Relaxed structures from a DFT study of these cases:
- Hf(NO3)4 adsorbed on TiN(111), with a full layer of O in the places of the next N, and H on one O in three
- the reaction O-H* + Hf(NO3)4 → O-Hf(NO3)3* + HNO3 on TiN(111), with a full layer of O in the places of the next N, and H on one O in three

They can include metastable forms and reference structures, such as a clean host or a free molecule. Learned potentials proposed many of the starting structures, and made any amorphous part.

A slab (H3HfN39O33Ti48), relaxed in r2SCAN+rVV10 with the first 48 atoms held:
124
Lattice="10.3475 0 0 -5.1737 8.9612 0 0 0 32.5" pbc="T T F"
O 1.725 0 6
O 6.898 0 6
O -0.862 1.494 6
O 4.312 1.494 6
O 1.725 2.987 6
O 6.898 2.987 6
O -0.862 4.481 6
O 4.312 4.481 6
O -3.449 5.974 6
O 1.725 5.974 6
O -0.862 7.468 6
O 4.312 7.468 6
Ti 3.449 0 6.95
Ti 8.623 0 6.95
Ti 0.862 1.494 6.95
Ti 6.036 1.494 6.95
Ti -1.725 2.987 6.95
Ti 3.449 2.987 6.95
Ti 0.862 4.481 6.95
Ti 6.036 4.481 6.95
Ti -1.725 5.974 6.95
Ti 3.449 5.974 6.95
Ti -4.312 7.468 6.95
Ti 0.862 7.468 6.95
N 0 0 8.169
N 5.174 0 8.169
N 2.587 1.494 8.169
N 7.761 1.494 8.169
N 0 2.987 8.169
N 5.174 2.987 8.169
N -2.587 4.481 8.169
N 2.587 4.481 8.169
N 0 5.974 8.169
N 5.174 5.974 8.169
N -2.587 7.468 8.169
N 2.587 7.468 8.169
Ti 1.725 0 9.389
Ti 6.898 0 9.389
Ti -0.862 1.494 9.389
Ti 4.312 1.494 9.389
Ti 1.725 2.987 9.389
Ti 6.898 2.987 9.389
Ti -0.862 4.481 9.389
Ti 4.312 4.481 9.389
Ti -3.449 5.974 9.389
Ti 1.725 5.974 9.389
Ti -0.862 7.468 9.389
Ti 4.312 7.468 9.389
N 0.863 1.499 10.615
N 6.035 1.496 10.608
N -1.716 2.991 10.613
N 3.452 2.988 10.616
N 0.86 4.477 10.616
N 6.033 4.478 10.615
N -1.732 5.974 10.615
N 3.451 5.974 10.611
N -4.308 7.467 10.616
N 0.863 7.464 10.606
N -1.733 8.957 10.612
N 3.452 8.959 10.606
Ti 5.159 0.003 11.806
Ti 10.341 0.007 11.837
Ti 2.592 1.49 11.848
Ti 7.765 1.505 11.81
Ti 5.185 2.969 11.85
Ti 2.584 4.481 11.843
Ti 7.758 4.473 11.849
Ti -0.006 5.981 11.835
Ti 5.176 5.975 11.844
Ti 2.59 7.464 11.83
Ti 0.001 2.986 11.857
Ti -2.588 7.467 11.857
N 1.735 5.968 13.049
N 1.728 8.958 13.014
N -0.857 1.501 13.07
N 4.305 1.506 13.057
N 1.709 2.983 13.079
N 6.889 2.998 13.057
N -0.865 4.455 13.082
N 4.306 4.487 13.08
N -3.439 5.983 13.082
N -0.878 7.467 13.067
N 4.309 7.456 13.056
N -3.429 8.949 13.083
Ti 8.674 0.005 14.22
Ti 6.059 1.456 14.162
Ti 0.831 7.421 14.196
Ti 3.523 0.056 14.266
Ti 0.923 1.422 14.27
Ti 8.536 2.942 14.261
Ti 3.374 3.009 14.269
Ti 0.893 4.543 14.265
Ti 6.052 4.556 14.272
Ti -1.699 5.882 14.274
Ti 3.438 5.986 14.304
Ti 5.969 7.467 14.27
O -0.005 5.985 15.247
O 10.339 0.007 15.25
O 2.61 1.489 15.264
O 5.167 2.989 15.339
O 2.582 4.493 15.259
O 7.748 4.452 15.267
O 5.158 5.982 15.263
O 2.506 7.594 15.319
O 7.689 1.354 15.355
O -0.009 2.975 15.395
O -2.565 7.469 15.398
O 0.148 8.954 15.355
H 5.267 2.848 16.306
H -0.013 2.974 16.361
H -2.511 7.489 16.364
Hf 1.678 8.826 16.987
O 6.008 1.884 17.539
O 1.796 6.677 17.645
O 3.528 7.935 17.778
O -0.313 8.31 17.765
N 3.046 6.745 17.937
O 8.067 1.481 17.967
N 7.143 2.359 17.979
O 7.278 3.486 18.332
O 3.695 5.819 18.307
N 0.004 8.389 19.023
O 1.225 8.74 19.185
O -0.76 8.167 19.906
